Relaxed surfaces of Co2AlSi (Fm-3m)

Miller indices refer to the conventional cell with roughly a = 5.6 Å. A slab's termination, or an adsorbate's site, needn't be the most stable one. Unless it was free, the lattice is the bulk crystal's, which may come from another functional.

A (331) slab (16 Al, 32 Co and 16 Si atoms, net moment 14.7 μB), relaxed in r2SCAN:
64
Lattice="3.9382 0 0 0 17.1664 0 0 0 24.2419" pbc="T T F"
Al 0 0.017 7.044
Co 0 7.117 7.471
Co 1.969 15.75 7.474
Si 1.969 5.868 7.741
Si 0 14.463 7.669
Co 0 4.53 8.041
Al 1.969 3.066 8.068
Al 0 11.751 8.094
Co 1.969 13.178 8.05
Co 1.969 10.396 8.629
Co 0 1.805 8.68
Si 1.969 0.471 8.848
Si 0 9.025 8.924
Co 1.969 7.733 9.211
Co 0 16.286 9.311
Al 0 6.317 9.623
Al 1.969 14.916 9.625
Co 1.969 4.936 9.906
Co 0 13.546 9.924
Si 0 3.618 10.178
Si 1.969 12.18 10.152
Co 1.969 2.274 10.507
Co 0 10.863 10.507
Al 1.969 9.496 10.827
Al 0 0.916 10.855
Co 0 8.137 11.174
Co 1.969 16.731 11.17
Si 1.969 6.779 11.471
Si 0 15.355 11.503
Co 0 5.415 11.823
Co 1.969 13.993 11.818
Al 1.969 4.071 12.122
Al 0 12.644 12.12
Co 0 2.722 12.424
Co 1.969 11.3 12.419
Si 1.969 1.359 12.739
Si 0 9.936 12.771
Co 1.969 8.578 13.068
Co 0 17.15 13.072
Al 0 7.218 13.415
Al 1.969 15.799 13.387
Co 1.969 5.852 13.735
Co 0 14.441 13.735
Si 0 4.535 14.09
Si 1.969 13.096 14.064
Co 1.969 3.169 14.318
Co 0 11.778 14.336
Al 0 1.798 14.616
Al 1.969 10.398 14.619
Co 1.969 0.428 14.931
Co 0 8.982 15.031
Si 1.969 7.69 15.318
Si 0 16.244 15.393
Co 0 6.319 15.613
Co 1.969 14.909 15.562
Al 1.969 4.964 16.148
Co 0 3.537 16.192
Co 1.969 12.185 16.201
Al 0 13.649 16.174
Si 0 10.847 16.501
Si 1.969 2.252 16.573
Co 0 0.965 16.768
Co 1.969 9.598 16.771
Al 1.969 16.698 17.198

A (331) slab (8 Al, 16 Co and 8 Si atoms, net moment 9.7 μB), relaxed in r2SCAN with the first 12 atoms held:
32
Lattice="3.9382 0 0 1.9691 8.5832 0 0 0 23.9224" pbc="T T F"
Co 1.969 7.68 10.204
Al 3.938 6.324 10.524
Co 1.969 4.969 10.843
Si 3.938 3.614 11.163
Co 1.969 2.259 11.482
Al 3.938 0.903 11.801
Co 3.938 8.131 12.121
Si 1.969 6.776 12.44
Co 3.938 5.421 12.76
Al 1.969 4.066 13.079
Co 3.938 2.71 13.399
Si 1.969 1.355 13.718
Co 1.969 3.988 7.148
Si 3.938 2.731 7.422
Co 1.969 1.393 7.676
Al 1.969 8.546 7.833
Co 3.938 7.186 8.314
Si 1.969 5.849 8.615
Co 3.938 4.56 8.895
Al 1.969 3.149 9.293
Co 3.938 1.785 9.592
Si 1.969 0.421 9.826
Co 3.938 0.034 14.012
Al 3.938 7.23 14.332
Co 1.969 5.85 14.636
Si 3.938 4.504 15.075
Co 1.969 3.141 15.241
Co 1.969 0.44 15.866
Al 3.938 1.899 15.864
Si 1.969 7.703 16.212
Co 3.938 6.385 16.509
Al 1.969 4.912 16.897

A (531) slab (11 Al, 22 Co and 11 Si atoms, net moment 14.1 μB), relaxed in r2SCAN with the first 16 atoms held:
44
Lattice="6.8212 0 0 -1.1369 6.7258 0 0 0 24.1402" pbc="T T F"
Si 2.274 2.69 10.305
Co 1.137 4.804 10.54
Al 1.137 0.192 10.776
Co 0 2.306 11.011
Si 5.684 4.42 11.246
Co 4.547 6.534 11.482
Al 4.547 1.922 11.717
Co 3.411 4.035 11.952
Si 2.274 6.149 12.188
Co 2.274 1.537 12.423
Al 1.137 3.651 12.659
Co 0 5.765 12.894
Si 0 1.153 13.129
Co 5.684 3.267 13.365
Al 4.547 5.381 13.6
Co 4.547 0.769 13.835
Al 6.744 0.025 7.052
Co 5.58 2.085 7.316
Si 4.507 4.208 7.558
Al 3.312 1.678 7.802
Co 3.416 6.278 7.812
Co 2.332 3.878 8.291
Si 1.181 5.957 8.432
Co 1.12 1.322 8.662
Al 0.028 3.473 8.753
Co 5.724 5.569 9.151
Si 5.657 0.957 9.361
Co 4.569 3.063 9.642
Al 3.432 5.188 9.872
Co 3.403 0.59 10.085
Si 3.426 2.893 14.114
Co 2.271 4.984 14.271
Al 2.261 0.385 14.517
Co 1.128 2.502 14.71
Si 0.011 4.644 15.022
Co 5.66 6.708 15.278
Al 5.665 2.083 15.595
Co 4.595 4.253 15.714
Si 3.353 6.331 15.917
Co 3.361 1.702 16.118
Al 2.35 3.856 16.53
Co 1.113 5.979 16.575
Si 1.165 1.412 16.774
Co 0.025 3.578 17.033

A (531) slab (11 Al, 22 Co and 11 Si atoms, net moment 11.9 μB), relaxed in r2SCAN with the first 16 atoms held:
44
Lattice="6.8212 0 0 -1.1369 6.7258 0 0 0 24.1402" pbc="T T F"
Co 2.274 3.843 10.305
Si 1.137 5.957 10.54
Co 1.137 1.345 10.776
Al 0 3.459 11.011
Co 5.684 5.573 11.246
Si 5.684 0.961 11.482
Co 4.547 3.075 11.717
Al 3.411 5.188 11.952
Co 3.411 0.576 12.188
Si 2.274 2.69 12.423
Co 1.137 4.804 12.659
Al 1.137 0.192 12.894
Co 0 2.306 13.129
Si 5.684 4.42 13.365
Co 4.547 6.534 13.6
Al 4.547 1.922 13.835
Co -0.014 1.098 7.111
Al 5.677 3.273 7.244
Co 4.507 5.422 7.547
Si 4.565 0.778 7.785
Co 3.418 2.824 7.991
Al 2.23 4.976 8.049
Co 2.287 0.433 8.431
Si 1.137 2.489 8.643
Co 0.02 4.589 8.915
Al -1.118 6.689 9.132
Co 5.69 2.132 9.43
Si 4.527 4.224 9.559
Co 3.402 6.326 9.87
Al 3.41 1.724 10.075
Co 3.454 4.058 14.067
Si 2.289 6.163 14.324
Co 2.26 1.51 14.517
Al 1.147 3.662 14.7
Co -0.043 5.767 14.991
Si -0.018 1.165 15.311
Co 5.662 3.246 15.528
Co 4.53 0.805 15.904
Al 4.565 5.403 15.953
Si 3.401 2.909 16.159
Co 2.251 5.004 16.307
Al 2.288 0.365 16.74
Co 1.212 2.549 16.72
Si 0.142 4.522 16.953

A (210) slab (18 Al, 36 Co and 18 Si atoms, net moment 21.8 μB), relaxed in r2SCAN:
72
Lattice="5.5695 0 0 0 12.4538 0 0 0 25.2284" pbc="T T F"
Al 2.785 9.893 7.122
Si 2.785 3.578 7.239
Co 1.354 8.066 7.704
Co 4.215 8.066 7.704
Co 1.397 1.858 7.761
Co 4.173 1.858 7.761
Al 2.785 6.205 8.059
Al 0 12.381 8.086
Si 2.785 0.061 8.29
Si 0 6.253 8.307
Co 1.36 4.381 8.855
Co 4.209 4.381 8.855
Co 1.411 10.623 8.897
Co 4.158 10.623 8.897
Si 0 2.496 9.467
Si 2.785 8.687 9.49
Al 0 8.755 9.477
Al 2.785 2.486 9.565
Co 1.418 6.837 10.135
Co 4.152 6.837 10.135
Co 1.378 0.615 10.157
Co 4.191 0.615 10.157
Si 2.785 4.978 10.711
Si 0 11.217 10.731
Al 2.785 11.212 10.74
Al 0 4.991 10.752
Co 1.383 3.121 11.383
Co 4.187 3.121 11.383
Co 1.394 9.341 11.366
Co 4.176 9.341 11.366
Al 0 1.248 12.005
Si 2.785 1.24 11.993
Si 0 7.464 11.967
Al 2.785 7.471 11.996
Co 1.395 5.604 12.614
Co 4.175 5.604 12.614
Co 1.393 11.831 12.614
Co 4.177 11.831 12.614
Al 2.785 3.738 13.232
Al 0 9.961 13.224
Si 2.785 9.968 13.235
Si 0 3.745 13.261
Co 1.383 8.087 13.846
Co 4.187 8.087 13.846
Co 1.394 1.867 13.863
Co 4.176 1.867 13.863
Al 0 6.218 14.477
Si 2.785 6.23 14.517
Si 0 12.446 14.497
Al 2.785 12.45 14.488
Co 1.418 4.372 15.094
Co 4.152 4.372 15.094
Co 1.378 10.593 15.072
Co 4.191 10.593 15.072
Si 2.785 2.522 15.738
Al 2.785 8.722 15.663
Al 0 2.453 15.751
Si 0 8.713 15.762
Co 1.411 0.585 16.331
Co 4.158 0.585 16.331
Co 1.36 6.827 16.374
Co 4.209 6.827 16.374
Si 0 4.955 16.921
Si 2.785 11.148 16.938
Al 0 11.281 17.143
Al 2.785 5.003 17.169
Co 1.354 3.142 17.525
Co 4.215 3.142 17.525
Co 1.397 9.351 17.468
Co 4.173 9.351 17.468
Si 2.785 7.63 17.99
Al 2.785 1.315 18.107

A (221) slab (11 Al, 22 Co and 11 Si atoms, net moment 12.6 μB), relaxed in r2SCAN with the first 20 atoms held:
44
Lattice="3.9382 0 0 0 11.8147 0 0 0 24.6949" pbc="T T F"
Si 1.969 0.656 10.259
Al 0 6.564 10.259
Co 1.969 5.251 10.723
Co 0 11.158 10.723
Si 0 3.938 11.187
Al 1.969 9.846 11.187
Co 1.969 2.625 11.651
Co 0 8.533 11.651
Al 0 1.313 12.115
Si 1.969 7.22 12.115
Co 1.969 0 12.58
Co 0 5.907 12.58
Al 1.969 4.595 13.044
Si 0 10.502 13.044
Co 0 3.282 13.508
Co 1.969 9.189 13.508
Si 1.969 1.969 13.972
Al 0 7.876 13.972
Co 0 0.656 14.436
Co 1.969 6.564 14.436
Co 1.969 3.935 7.188
Si 0 2.649 7.561
Co 1.969 1.355 7.976
Co 0 7.151 8.035
Al 0 11.768 8.281
Si 1.969 5.906 8.44
Co 0 4.616 8.837
Co 1.969 10.486 8.915
Si 0 9.169 9.325
Al 1.969 3.274 9.387
Co 1.969 7.911 9.729
Co 0 1.951 9.826
Al 1.969 11.156 14.885
Si 0 5.224 14.977
Co 1.969 3.941 15.306
Co 0 9.839 15.323
Si 1.969 8.523 15.938
Al 0 2.738 16.036
Co 1.969 1.297 16.219
Co 0 7.226 16.182
Si 0 0.011 16.712
Al 1.969 5.922 16.81
Co 1.969 10.553 17.144
Al 0 9.097 17.684

A (221) slab (11 Al, 22 Co and 11 Si atoms, net moment 12.2 μB), relaxed in r2SCAN:
44
Lattice="3.9382 0 0 0 11.8147 0 0 0 24.2308" pbc="T T F"
Co 1.969 3.849 7.177
Al 1.969 8.603 7.452
Si 0 2.631 7.573
Co 1.969 1.328 8.005
Co 0 7.195 7.997
Al 0 11.695 8.193
Si 1.969 5.89 8.412
Co 0 4.629 8.859
Co 1.969 10.508 8.934
Si 0 9.199 9.243
Al 1.969 3.272 9.392
Co 0 1.94 9.824
Co 1.969 7.904 9.808
Si 1.969 0.651 10.23
Al 0 6.582 10.268
Co 1.969 5.264 10.73
Co 0 11.172 10.703
Si 0 3.941 11.183
Al 1.969 9.85 11.19
Co 0 8.548 11.65
Co 1.969 2.621 11.675
Al 0 1.313 12.115
Si 1.969 7.22 12.115
Co 1.969 0.005 12.555
Co 0 5.892 12.581
Al 1.969 4.59 13.041
Si 0 10.499 13.048
Co 0 3.268 13.528
Co 1.969 9.177 13.501
Si 1.969 1.975 14
Al 0 7.858 13.962
Co 0 0.685 14.407
Co 1.969 6.536 14.423
Al 1.969 11.168 14.839
Si 0 5.241 14.988
Co 1.969 3.933 15.297
Co 0 9.811 15.372
Si 1.969 8.55 15.819
Al 0 2.745 16.038
Co 1.969 1.298 16.225
Co 0 7.245 16.234
Si 0 11.809 16.658
Al 1.969 5.837 16.779
Co 1.969 10.591 17.054
